Relaxed structures: Im-3m Na(100) on Fm-3m ThP(100)

1 cell of Na(100) on 1 of ThP(100), with [010] along [011]; the film is strained by −1.0% and −1.0% in the plane and +1.9% along its normal. The learned potential PET-MAD placed the film on the substrate, for up to three pairs of terminations. DFT then relaxed up to 6 Å on each side of the interface, with the rest of the substrate held and the rest of the film rigid, and the same atoms of each slab alone.

The interface (Na6P4Th4), relaxed in r2SCAN+rVV10:
14
Lattice="4.1397 0 0 0 4.1397 0 0 0 35.84" pbc="T T F"
P 0.01 4.136 6.905
Th 2.078 2.066 7.11
Th 0.003 0.001 9.898
P 2.072 2.07 9.887
P 0 0.003 12.815
Th 2.07 2.073 12.769
Th 4.138 0.005 15.623
P 2.068 2.075 15.727
Na 2.061 2.08 18.512
Na 4.128 0.015 20.518
Na 2.054 2.091 22.755
Na 4.121 0.023 25.018
Na 2.042 2.083 27.134
Na 4.113 0.017 29.282

The strained slab of Im-3m Na(100) alone (Na6), relaxed in r2SCAN+rVV10:
6
Lattice="4.1397 0 0 0 4.1397 0 0 0 24" pbc="T T F"
Na 2.047 2.094 6.591
Na 4.117 0.025 8.741
Na 2.047 2.095 10.906
Na 4.119 0.028 13.074
Na 2.041 2.087 15.19
Na 4.112 0.021 17.337
